Relaxed structures from a DFT study of P on Ru's site at the coherent twin boundary on (10-11) in Ru (P63/mmc)

They can include metastable forms and reference structures, such as a clean host or a free molecule. Learned potentials proposed many of the starting structures, and made any amorphous part.

A guest at one site (PRu251), relaxed in r2SCAN:
252
Lattice="0 -9.7272 0 9.465 4.8636 0 0 0 37.0777" pbc="T T T"
Ru 0 -4.649 0.811
Ru 2.704 -4.649 0.811
Ru 5.408 -4.648 0.811
Ru 8.114 -4.647 0.812
Ru 1.352 0.218 0.813
Ru 4.056 0.216 0.812
Ru 6.762 0.216 0.811
Ru 0 -7.268 1.151
Ru 2.704 -7.268 1.151
Ru 1.352 -2.402 1.154
Ru 4.056 -2.404 1.154
Ru 6.762 -2.402 1.152
Ru 5.407 2.461 1.152
Ru 8.114 2.46 1.154
Ru 1.352 -5.774 2.861
Ru 4.053 -5.775 2.865
Ru 6.76 -5.772 2.86
Ru 0 -0.909 2.861
Ru 2.704 -0.909 2.861
Ru 5.409 -0.908 2.86
Ru 8.116 -0.911 2.865
Ru 1.352 -8.393 3.213
Ru 0.001 -3.531 3.206
Ru 2.704 -3.531 3.206
Ru 5.407 -3.529 3.205
Ru 8.114 -3.533 3.208
Ru 4.055 1.331 3.208
Ru 6.763 1.334 3.205
Ru 0.005 -6.91 4.934
Ru 2.7 -6.91 4.934
Ru 5.408 -6.911 4.925
Ru 1.352 -2.041 4.928
Ru 4.054 -2.04 4.924
Ru 6.761 -2.048 4.925
Ru 8.115 2.823 4.924
Ru 6.76 -4.663 5.244
Ru 5.409 0.201 5.244
Ru 0.005 -9.521 5.257
Ru 1.352 -4.656 5.253
Ru 4.043 -4.668 5.263
Ru 2.699 0.206 5.257
Ru 8.126 0.195 5.263
Ru 0.003 -3.17 6.948
Ru 2.701 -3.17 6.948
Ru 5.411 -3.175 6.945
Ru 8.107 -3.172 6.936
Ru 4.063 1.691 6.936
Ru 6.759 1.688 6.945
Ru 1.352 -8.015 7.048
Ru 5.412 -5.754 7.333
Ru 2.735 -5.742 7.324
Ru 1.352 -0.873 7.35
Ru 4.06 -0.897 7.321
Ru 6.757 -0.89 7.333
Ru 9.434 -0.878 7.324
Ru 8.11 3.967 7.321
Ru 0.03 -9.196 9.217
P 1.352 -6.874 9.217
Ru 4.047 -6.946 9.217
Ru 1.352 -4.317 9.217
Ru 4.068 -4.319 9.217
Ru 6.759 -4.321 9.217
Ru 2.712 -2.076 9.217
Ru 5.418 -2.071 9.217
Ru 8.122 -2.083 9.217
Ru 2.674 0.531 9.217
Ru 5.41 0.542 9.217
Ru 8.101 0.544 9.217
Ru 6.751 2.793 9.217
Ru 9.458 2.788 9.217
Ru 5.412 -5.754 11.1
Ru 2.735 -5.742 11.11
Ru 1.352 -0.873 11.084
Ru 4.06 -0.897 11.113
Ru 6.757 -0.89 11.1
Ru 9.434 -0.878 11.11
Ru 8.11 3.967 11.113
Ru 1.352 -8.015 11.385
Ru 0.003 -3.17 11.485
Ru 2.701 -3.17 11.485
Ru 5.411 -3.175 11.488
Ru 8.107 -3.172 11.498
Ru 4.063 1.691 11.498
Ru 6.759 1.688 11.488
Ru 0.005 -9.521 13.177
Ru 1.352 -4.656 13.181
Ru 4.043 -4.668 13.171
Ru 6.76 -4.663 13.19
Ru 2.699 0.206 13.177
Ru 5.409 0.201 13.19
Ru 8.126 0.195 13.171
Ru 0.005 -6.91 13.499
Ru 2.7 -6.91 13.499
Ru 5.408 -6.911 13.509
Ru 1.352 -2.041 13.505
Ru 4.054 -2.04 13.51
Ru 6.761 -2.048 13.509
Ru 8.115 2.823 13.51
Ru 1.352 -8.393 15.221
Ru 0.001 -3.531 15.228
Ru 2.704 -3.531 15.228
Ru 5.407 -3.529 15.228
Ru 8.114 -3.533 15.225
Ru 4.055 1.331 15.225
Ru 6.763 1.334 15.228
Ru 1.352 -5.774 15.573
Ru 4.053 -5.775 15.568
Ru 6.76 -5.772 15.574
Ru 0 -0.909 15.573
Ru 2.704 -0.909 15.573
Ru 5.409 -0.908 15.574
Ru 8.116 -0.911 15.568
Ru 0 -7.268 17.282
Ru 2.704 -7.268 17.282
Ru 1.352 -2.402 17.28
Ru 4.056 -2.404 17.28
Ru 6.762 -2.402 17.281
Ru 5.407 2.461 17.281
Ru 8.114 2.46 17.28
Ru 0 -4.649 17.622
Ru 2.704 -4.649 17.622
Ru 5.408 -4.648 17.622
Ru 8.114 -4.647 17.622
Ru 1.352 0.218 17.62
Ru 4.056 0.216 17.622
Ru 6.762 0.216 17.622
Ru 1.352 -6.138 19.337
Ru 4.057 -6.138 19.336
Ru 6.761 -6.138 19.338
Ru 0.001 -1.274 19.338
Ru 2.703 -1.274 19.338
Ru 5.409 -1.274 19.338
Ru 8.112 -1.274 19.336
Ru -0.001 -8.383 19.679
Ru 1.352 -3.52 19.677
Ru 4.056 -3.519 19.677
Ru 6.761 -3.518 19.678
Ru 2.705 1.344 19.679
Ru 5.409 1.345 19.678
Ru 8.113 1.345 19.677
Ru 0 -5.012 21.387
Ru 2.704 -5.012 21.387
Ru 5.408 -5.013 21.387
Ru 8.113 -5.014 21.386
Ru 4.057 -0.15 21.386
Ru 1.352 -0.15 21.386
Ru 6.761 -0.15 21.387
Ru 1.352 -7.255 21.733
Ru 4.056 -7.256 21.732
Ru 0 -2.392 21.734
Ru 2.704 -2.392 21.734
Ru 5.409 -2.392 21.733
Ru 8.113 -2.392 21.732
Ru 6.761 2.471 21.733
Ru 0 -8.741 23.456
Ru 1.352 -3.878 23.455
Ru 4.056 -3.878 23.456
Ru 6.761 -3.878 23.456
Ru 2.704 0.986 23.456
Ru 5.408 0.986 23.456
Ru 8.113 0.986 23.456
Ru 0 -6.124 23.776
Ru 2.704 -6.124 23.776
Ru 5.409 -6.124 23.776
Ru 1.352 -1.261 23.776
Ru 4.057 -1.26 23.776
Ru 6.761 -1.261 23.776
Ru 8.113 3.603 23.776
Ru 1.352 -7.614 25.477
Ru 4.056 -7.614 25.476
Ru 0 -2.751 25.477
Ru 2.704 -2.751 25.477
Ru 5.409 -2.751 25.476
Ru 8.113 -2.751 25.476
Ru 6.761 2.113 25.476
Ru 1.352 -5.036 25.867
Ru 4.056 -5.036 25.868
Ru 6.761 -5.036 25.867
Ru 0 -0.172 25.868
Ru 2.704 -0.172 25.868
Ru 5.409 -0.172 25.867
Ru 8.113 -0.172 25.868
Ru 1.352 -8.705 27.756
Ru 0 -6.465 27.756
Ru 2.704 -6.465 27.756
Ru 5.409 -6.465 27.756
Ru 0 -3.842 27.756
Ru 2.704 -3.842 27.756
Ru 5.409 -3.841 27.756
Ru 8.113 -3.841 27.756
Ru 1.352 -1.602 27.756
Ru 4.056 -1.601 27.756
Ru 6.761 -1.601 27.756
Ru 4.057 1.022 27.756
Ru 6.761 1.022 27.756
Ru 8.113 3.262 27.756
Ru 1.352 -5.036 29.644
Ru 4.056 -5.036 29.643
Ru 6.761 -5.036 29.644
Ru 0 -0.172 29.643
Ru 2.704 -0.172 29.643
Ru 5.409 -0.172 29.644
Ru 8.113 -0.172 29.643
Ru 1.352 -7.614 30.035
Ru 4.056 -7.614 30.035
Ru 0 -2.751 30.034
Ru 2.704 -2.751 30.034
Ru 5.409 -2.751 30.035
Ru 8.113 -2.751 30.035
Ru 6.761 2.113 30.035
Ru 0 -6.124 31.735
Ru 2.704 -6.124 31.735
Ru 5.409 -6.124 31.735
Ru 1.352 -1.261 31.735
Ru 4.057 -1.26 31.735
Ru 6.761 -1.261 31.735
Ru 8.113 3.603 31.735
Ru 0 -8.741 32.055
Ru 1.352 -3.878 32.056
Ru 4.056 -3.878 32.056
Ru 6.761 -3.878 32.055
Ru 2.704 0.986 32.055
Ru 5.408 0.986 32.055
Ru 8.113 0.986 32.056
Ru 1.352 -7.255 33.778
Ru 4.056 -7.256 33.779
Ru 0 -2.392 33.778
Ru 2.704 -2.392 33.778
Ru 5.409 -2.392 33.778
Ru 8.113 -2.392 33.779
Ru 6.761 2.471 33.778
Ru 0 -5.012 34.124
Ru 2.704 -5.012 34.124
Ru 5.408 -5.013 34.124
Ru 8.113 -5.014 34.125
Ru 4.057 -0.15 34.125
Ru 1.352 -0.15 34.125
Ru 6.761 -0.15 34.124
Ru -0.001 -8.383 35.833
Ru 1.352 -3.52 35.835
Ru 4.056 -3.519 35.834
Ru 6.761 -3.518 35.833
Ru 2.705 1.344 35.833
Ru 5.409 1.345 35.833
Ru 8.113 1.345 35.834
Ru 1.352 -6.138 36.174
Ru 4.057 -6.138 36.176
Ru 6.761 -6.138 36.174
Ru 0.001 -1.274 36.174
Ru 2.703 -1.274 36.174
Ru 5.409 -1.274 36.174
Ru 8.112 -1.274 36.176

A guest at one site (PRu251), relaxed in r2SCAN:
252
Lattice="0 -9.7272 0 9.465 4.8636 0 0 0 37.0777" pbc="T T T"
Ru 0 -4.647 0.802
Ru 2.704 -4.647 0.804
Ru 5.409 -4.647 0.802
Ru 8.113 -4.646 0.8
Ru 1.352 0.217 0.799
Ru 4.056 0.217 0.799
Ru 6.761 0.217 0.8
Ru -0.001 -7.265 1.141
Ru 2.704 -7.263 1.143
Ru 1.352 -2.403 1.142
Ru 4.056 -2.403 1.142
Ru 6.761 -2.403 1.142
Ru 5.409 2.462 1.141
Ru 8.112 2.461 1.142
Ru 1.348 -5.771 2.845
Ru 4.06 -5.771 2.845
Ru 6.761 -5.771 2.849
Ru 2.704 -0.902 2.849
Ru 5.41 -0.911 2.847
Ru 8.113 -0.908 2.849
Ru 9.464 3.953 2.847
Ru 1.35 -8.396 3.189
Ru 0.001 -3.532 3.193
Ru 2.704 -3.522 3.204
Ru 5.408 -3.532 3.193
Ru 8.113 -3.529 3.197
Ru 4.059 1.332 3.189
Ru 6.761 1.335 3.197
Ru 0.005 -6.913 4.928
Ru 2.704 -6.896 4.906
Ru 5.404 -6.913 4.928
Ru 1.346 -2.043 4.918
Ru 4.062 -2.043 4.918
Ru 6.759 -2.047 4.916
Ru 8.115 2.816 4.916
Ru 1.355 -4.656 5.238
Ru 4.054 -4.656 5.238
Ru 6.759 -4.665 5.241
Ru 9.456 -4.665 5.226
Ru 2.704 0.2 5.223
Ru 5.418 0.199 5.226
Ru 8.115 0.199 5.241
Ru 1.343 -8.016 6.886
Ru 0.003 -3.18 6.94
Ru 2.704 -3.157 6.938
Ru 5.405 -3.18 6.94
Ru 8.115 -3.171 6.939
Ru 4.065 1.711 6.886
Ru 6.759 1.693 6.939
Ru 0.004 -5.75 7.345
Ru 2.704 -5.746 7.324
Ru 5.405 -5.75 7.345
Ru 1.358 -0.88 7.311
Ru 4.051 -0.88 7.311
Ru 6.758 -0.885 7.33
Ru 8.115 3.978 7.33
Ru 1.393 -7.006 9.217
Ru 4.015 -7.006 9.217
Ru 1.351 -4.329 9.217
Ru 4.058 -4.329 9.217
Ru 6.776 -4.321 9.217
Ru 9.451 -4.335 9.217
Ru 0.007 -2.083 9.217
Ru 2.704 -2.07 9.217
Ru 5.402 -2.083 9.217
Ru 8.115 -2.08 9.217
P 2.704 0.486 9.217
Ru 5.423 0.528 9.217
Ru 8.098 0.543 9.217
Ru 6.758 2.784 9.217
Ru 0.004 -5.75 11.088
Ru 2.704 -5.746 11.109
Ru 5.405 -5.75 11.088
Ru 1.358 -0.88 11.122
Ru 4.051 -0.88 11.122
Ru 6.758 -0.885 11.103
Ru 8.115 3.978 11.103
Ru 1.343 -8.016 11.547
Ru 0.003 -3.18 11.494
Ru 2.704 -3.157 11.495
Ru 5.405 -3.18 11.494
Ru 8.115 -3.171 11.494
Ru 4.065 1.711 11.547
Ru 6.759 1.693 11.494
Ru 1.355 -4.656 13.196
Ru 4.054 -4.656 13.196
Ru 6.759 -4.665 13.192
Ru 9.456 -4.665 13.207
Ru 2.704 0.2 13.21
Ru 5.418 0.199 13.207
Ru 8.115 0.199 13.192
Ru 0.005 -6.913 13.505
Ru 2.704 -6.896 13.527
Ru 5.404 -6.913 13.505
Ru 1.346 -2.043 13.515
Ru 4.062 -2.043 13.515
Ru 6.759 -2.047 13.517
Ru 8.115 2.816 13.517
Ru 1.35 -8.396 15.245
Ru 0.001 -3.532 15.24
Ru 2.704 -3.522 15.229
Ru 5.408 -3.532 15.24
Ru 8.113 -3.529 15.237
Ru 4.059 1.332 15.245
Ru 6.761 1.335 15.237
Ru 1.348 -5.771 15.589
Ru 4.06 -5.771 15.589
Ru 6.761 -5.771 15.584
Ru 2.704 -0.902 15.584
Ru 5.41 -0.911 15.587
Ru 8.113 -0.908 15.584
Ru 9.464 3.953 15.587
Ru -0.001 -7.265 17.293
Ru 2.704 -7.263 17.29
Ru 1.352 -2.403 17.292
Ru 4.056 -2.403 17.292
Ru 6.761 -2.403 17.292
Ru 5.409 2.462 17.293
Ru 8.112 2.461 17.292
Ru 0 -4.647 17.632
Ru 2.704 -4.647 17.63
Ru 5.409 -4.647 17.632
Ru 8.113 -4.646 17.634
Ru 1.352 0.217 17.634
Ru 4.056 0.217 17.634
Ru 6.761 0.217 17.634
Ru 1.352 -6.136 19.346
Ru 4.057 -6.136 19.346
Ru 6.761 -6.136 19.346
Ru 0.001 -1.274 19.347
Ru 2.704 -1.272 19.346
Ru 5.408 -1.274 19.347
Ru 8.113 -1.273 19.346
Ru -0.001 -8.381 19.685
Ru 1.352 -3.518 19.687
Ru 4.056 -3.518 19.687
Ru 6.761 -3.518 19.688
Ru 2.704 1.346 19.686
Ru 5.409 1.346 19.685
Ru 8.113 1.346 19.688
Ru 0 -5.013 21.394
Ru 2.704 -5.011 21.393
Ru 5.408 -5.013 21.394
Ru 8.113 -5.012 21.394
Ru 1.351 -0.149 21.393
Ru 4.057 -0.149 21.393
Ru 6.76 -0.149 21.394
Ru 1.353 -7.254 21.74
Ru 4.055 -7.254 21.74
Ru 0 -2.391 21.739
Ru 2.704 -2.391 21.739
Ru 5.409 -2.391 21.739
Ru 8.113 -2.391 21.74
Ru 6.761 2.473 21.74
Ru 0 -8.74 23.46
Ru 1.352 -3.877 23.46
Ru 4.056 -3.877 23.46
Ru 6.761 -3.877 23.46
Ru 2.704 0.988 23.461
Ru 5.408 0.987 23.46
Ru 8.113 0.987 23.46
Ru 0 -6.123 23.781
Ru 2.704 -6.123 23.78
Ru 5.409 -6.123 23.781
Ru 1.353 -1.259 23.781
Ru 4.056 -1.259 23.781
Ru 6.761 -1.259 23.781
Ru 8.113 3.604 23.781
Ru 1.352 -7.613 25.479
Ru 4.057 -7.613 25.479
Ru 0 -2.749 25.479
Ru 2.704 -2.749 25.48
Ru 5.408 -2.749 25.479
Ru 8.113 -2.749 25.479
Ru 6.761 2.114 25.479
Ru 1.352 -5.035 25.87
Ru 4.057 -5.035 25.87
Ru 6.761 -5.035 25.87
Ru 0 -0.171 25.869
Ru 2.704 -0.172 25.87
Ru 5.409 -0.171 25.869
Ru 8.113 -0.171 25.87
Ru 1.352 -8.704 27.756
Ru 0 -6.464 27.756
Ru 2.704 -6.464 27.756
Ru 5.408 -6.464 27.756
Ru 0 -3.841 27.756
Ru 2.704 -3.841 27.756
Ru 5.409 -3.841 27.756
Ru 8.113 -3.841 27.756
Ru 1.353 -1.601 27.756
Ru 4.056 -1.601 27.756
Ru 6.761 -1.601 27.756
Ru 4.056 1.023 27.756
Ru 6.76 1.023 27.756
Ru 8.112 3.263 27.756
Ru 1.352 -5.035 29.642
Ru 4.057 -5.035 29.642
Ru 6.761 -5.035 29.641
Ru 0 -0.171 29.642
Ru 2.704 -0.172 29.641
Ru 5.409 -0.171 29.642
Ru 8.113 -0.171 29.641
Ru 1.352 -7.613 30.032
Ru 4.057 -7.613 30.032
Ru 0 -2.749 30.032
Ru 2.704 -2.749 30.031
Ru 5.408 -2.749 30.032
Ru 8.113 -2.749 30.032
Ru 6.761 2.114 30.032
Ru 0 -6.123 31.73
Ru 2.704 -6.123 31.731
Ru 5.409 -6.123 31.73
Ru 1.353 -1.259 31.73
Ru 4.056 -1.259 31.73
Ru 6.761 -1.259 31.73
Ru 8.113 3.604 31.73
Ru 0 -8.74 32.051
Ru 1.352 -3.877 32.051
Ru 4.056 -3.877 32.051
Ru 6.761 -3.877 32.051
Ru 2.704 0.988 32.051
Ru 5.408 0.987 32.051
Ru 8.113 0.987 32.051
Ru 1.353 -7.254 33.771
Ru 4.055 -7.254 33.771
Ru 0 -2.391 33.772
Ru 2.704 -2.391 33.772
Ru 5.409 -2.391 33.772
Ru 8.113 -2.391 33.771
Ru 6.761 2.473 33.771
Ru 0 -5.013 34.117
Ru 2.704 -5.011 34.118
Ru 5.408 -5.013 34.117
Ru 8.113 -5.012 34.117
Ru 1.351 -0.149 34.118
Ru 4.057 -0.149 34.118
Ru 6.76 -0.149 34.117
Ru -0.001 -8.381 35.826
Ru 1.352 -3.518 35.824
Ru 4.056 -3.518 35.824
Ru 6.761 -3.518 35.824
Ru 2.704 1.346 35.825
Ru 5.409 1.346 35.826
Ru 8.113 1.346 35.824
Ru 1.352 -6.136 36.165
Ru 4.057 -6.136 36.165
Ru 6.761 -6.136 36.165
Ru 0.001 -1.274 36.165
Ru 2.704 -1.272 36.166
Ru 5.408 -1.274 36.165
Ru 8.113 -1.273 36.165

A guest at one site (PRu251), relaxed in r2SCAN:
252
Lattice="0 -9.7272 0 9.465 4.8636 0 0 0 37.0777" pbc="T T T"
Ru 0.002 -4.657 0.811
Ru 2.704 -4.658 0.809
Ru 5.407 -4.657 0.811
Ru 8.113 -4.655 0.808
Ru 1.351 0.206 0.808
Ru 4.057 0.206 0.808
Ru 6.76 0.208 0.808
Ru 1.353 -2.416 1.149
Ru 4.055 -2.416 1.149
Ru 6.758 -2.41 1.15
Ru 8.116 2.454 1.15
Ru 0 -7.276 1.15
Ru 2.704 -7.275 1.153
Ru 5.409 2.452 1.15
Ru 1.353 -5.785 2.855
Ru 4.056 -5.785 2.855
Ru 6.761 -5.78 2.852
Ru 0.005 -0.915 2.864
Ru 2.704 -0.914 2.859
Ru 5.403 -0.915 2.864
Ru 8.113 -0.917 2.852
Ru 1.354 -8.403 3.207
Ru 0.01 -3.544 3.214
Ru 2.704 -3.53 3.207
Ru 5.398 -3.544 3.214
Ru 8.116 -3.538 3.199
Ru 4.054 1.324 3.207
Ru 6.758 1.326 3.199
Ru 5.415 -6.919 4.924
Ru 1.359 -2.056 4.927
Ru 4.049 -2.056 4.927
Ru 6.764 -2.052 4.92
Ru 9.459 -2.056 4.924
Ru 8.11 2.811 4.92
Ru 2.704 -6.909 4.978
Ru 1.322 -4.667 5.237
Ru 4.087 -4.667 5.237
Ru 6.763 -4.668 5.237
Ru 9.461 -4.675 5.24
Ru 2.704 0.2 5.249
Ru 5.412 0.189 5.24
Ru 8.11 0.195 5.237
Ru 1.341 -8.072 6.928
Ru 5.427 -3.161 6.938
Ru 8.11 -3.171 6.942
Ru 4.068 1.655 6.928
Ru 6.763 1.693 6.942
Ru 9.446 1.703 6.938
Ru 2.704 -3.268 7.006
P 2.704 -5.715 7.243
Ru 5.416 -5.734 7.323
Ru 1.355 -0.901 7.331
Ru 4.053 -0.901 7.331
Ru 6.783 -0.877 7.33
Ru 9.457 -0.87 7.323
Ru 8.09 3.986 7.33
Ru 0.013 -9.163 9.209
Ru 1.403 -6.896 9.167
Ru 4.006 -6.896 9.167
Ru 6.761 -4.313 9.225
Ru 2.704 -2.062 9.224
Ru 5.424 -2.054 9.212
Ru 8.118 -2.073 9.216
Ru 2.704 0.551 9.226
Ru 5.395 0.564 9.209
Ru 8.112 0.551 9.225
Ru 6.756 2.791 9.216
Ru 9.449 2.809 9.212
Ru 1.345 -4.268 9.293
Ru 4.064 -4.268 9.293
Ru 0.002 -5.76 11.099
Ru 5.407 -5.76 11.099
Ru 2.704 -5.723 11.103
Ru 1.348 -0.878 11.103
Ru 4.061 -0.878 11.103
Ru 6.757 -0.885 11.107
Ru 8.116 3.979 11.107
Ru 1.349 -8.023 11.461
Ru 0.007 -3.179 11.473
Ru 2.704 -3.153 11.5
Ru 5.402 -3.179 11.473
Ru 8.113 -3.168 11.489
Ru 4.059 1.704 11.461
Ru 6.761 1.696 11.489
Ru 0 -9.517 13.188
Ru 1.351 -4.655 13.197
Ru 4.057 -4.655 13.197
Ru 6.756 -4.654 13.187
Ru 2.704 0.226 13.174
Ru 5.408 0.211 13.188
Ru 8.117 0.21 13.187
Ru 0.001 -6.903 13.507
Ru 2.704 -6.898 13.505
Ru 5.407 -6.903 13.507
Ru 1.348 -2.032 13.514
Ru 4.06 -2.032 13.514
Ru 6.76 -2.035 13.512
Ru 8.114 2.829 13.512
Ru 1.352 -8.385 15.228
Ru 0.001 -3.523 15.231
Ru 2.704 -3.523 15.231
Ru 5.407 -3.523 15.231
Ru 8.112 -3.524 15.23
Ru 4.056 1.342 15.228
Ru 6.762 1.34 15.23
Ru 1.353 -5.767 15.578
Ru 4.056 -5.767 15.578
Ru 6.76 -5.766 15.576
Ru 0 -0.9 15.575
Ru 2.704 -0.902 15.571
Ru 5.408 -0.9 15.575
Ru 8.114 -0.903 15.576
Ru 0 -7.262 17.284
Ru 2.704 -7.261 17.285
Ru 1.352 -2.397 17.284
Ru 4.057 -2.397 17.284
Ru 6.761 -2.397 17.285
Ru 5.408 2.465 17.284
Ru 8.112 2.466 17.285
Ru 0 -4.642 17.625
Ru 2.704 -4.642 17.626
Ru 5.409 -4.642 17.625
Ru 8.112 -4.643 17.626
Ru 1.353 0.222 17.626
Ru 4.056 0.222 17.626
Ru 6.761 0.221 17.626
Ru 1.352 -6.134 19.34
Ru 4.057 -6.134 19.34
Ru 6.761 -6.133 19.34
Ru 0 -1.27 19.34
Ru 2.704 -1.269 19.34
Ru 5.408 -1.27 19.34
Ru 8.113 -1.27 19.34
Ru 0 -8.379 19.68
Ru 1.353 -3.514 19.681
Ru 4.056 -3.514 19.681
Ru 6.761 -3.515 19.681
Ru 2.704 1.349 19.681
Ru 5.409 1.349 19.68
Ru 8.113 1.349 19.681
Ru 0 -5.01 21.389
Ru 2.704 -5.01 21.389
Ru 5.408 -5.01 21.389
Ru 8.113 -5.01 21.389
Ru 1.352 -0.147 21.389
Ru 4.057 -0.147 21.389
Ru 6.761 -0.147 21.389
Ru 1.352 -7.253 21.736
Ru 4.056 -7.253 21.736
Ru 0 -2.389 21.735
Ru 2.704 -2.39 21.735
Ru 5.409 -2.389 21.735
Ru 8.113 -2.389 21.736
Ru 6.76 2.474 21.736
Ru 0 -8.74 23.457
Ru 1.352 -3.876 23.457
Ru 4.056 -3.876 23.457
Ru 6.761 -3.876 23.457
Ru 2.704 0.988 23.458
Ru 5.408 0.987 23.457
Ru 8.113 0.988 23.457
Ru 0 -6.123 23.778
Ru 2.704 -6.123 23.778
Ru 5.409 -6.123 23.778
Ru 1.352 -1.259 23.778
Ru 4.056 -1.259 23.778
Ru 6.761 -1.259 23.778
Ru 8.113 3.604 23.778
Ru 1.352 -7.614 25.478
Ru 4.056 -7.614 25.478
Ru 0 -2.751 25.478
Ru 2.704 -2.751 25.478
Ru 5.409 -2.751 25.478
Ru 8.113 -2.75 25.478
Ru 6.761 2.113 25.478
Ru 1.352 -5.036 25.868
Ru 4.056 -5.035 25.868
Ru 6.76 -5.036 25.869
Ru 0 -0.172 25.869
Ru 2.704 -0.173 25.869
Ru 5.409 -0.172 25.869
Ru 8.113 -0.172 25.869
Ru 1.352 -8.707 27.756
Ru 0 -6.467 27.756
Ru 2.704 -6.467 27.755
Ru 5.408 -6.467 27.756
Ru 0 -3.843 27.756
Ru 2.704 -3.843 27.756
Ru 5.408 -3.843 27.756
Ru 8.113 -3.843 27.756
Ru 1.352 -1.603 27.755
Ru 4.057 -1.603 27.755
Ru 6.761 -1.603 27.756
Ru 4.057 1.021 27.756
Ru 6.761 1.021 27.756
Ru 8.113 3.261 27.756
Ru 1.352 -5.039 29.643
Ru 4.056 -5.039 29.643
Ru 6.76 -5.039 29.643
Ru 0 -0.175 29.643
Ru 2.704 -0.176 29.643
Ru 5.409 -0.175 29.643
Ru 8.113 -0.175 29.643
Ru 1.352 -7.617 30.034
Ru 4.056 -7.617 30.034
Ru 0 -2.754 30.035
Ru 2.704 -2.755 30.035
Ru 5.408 -2.754 30.035
Ru 8.113 -2.754 30.034
Ru 6.761 2.11 30.034
Ru 0 -6.129 31.735
Ru 2.704 -6.129 31.734
Ru 5.409 -6.129 31.735
Ru 1.352 -1.265 31.734
Ru 4.056 -1.265 31.734
Ru 6.761 -1.265 31.734
Ru 8.113 3.598 31.734
Ru 0 -8.746 32.055
Ru 1.353 -3.882 32.054
Ru 4.056 -3.882 32.054
Ru 6.761 -3.882 32.055
Ru 2.704 0.981 32.054
Ru 5.409 0.981 32.055
Ru 8.113 0.981 32.055
Ru 1.352 -7.262 33.776
Ru 4.056 -7.262 33.776
Ru 0 -2.398 33.778
Ru 2.704 -2.398 33.777
Ru 5.409 -2.398 33.778
Ru 8.113 -2.397 33.776
Ru 6.761 2.466 33.776
Ru -0.001 -5.019 34.124
Ru 2.704 -5.019 34.123
Ru 5.409 -5.019 34.124
Ru 8.113 -5.019 34.123
Ru 1.352 -0.156 34.123
Ru 4.056 -0.156 34.123
Ru 6.761 -0.156 34.123
Ru 0 -8.389 35.833
Ru 1.352 -3.527 35.831
Ru 4.057 -3.527 35.831
Ru 6.761 -3.526 35.831
Ru 2.704 1.338 35.832
Ru 5.408 1.338 35.833
Ru 8.113 1.338 35.831
Ru 1.352 -6.147 36.171
Ru 4.056 -6.147 36.171
Ru 6.76 -6.145 36.172
Ru 0.001 -1.282 36.173
Ru 2.704 -1.282 36.172
Ru 5.408 -1.282 36.173
Ru 8.114 -1.281 36.172
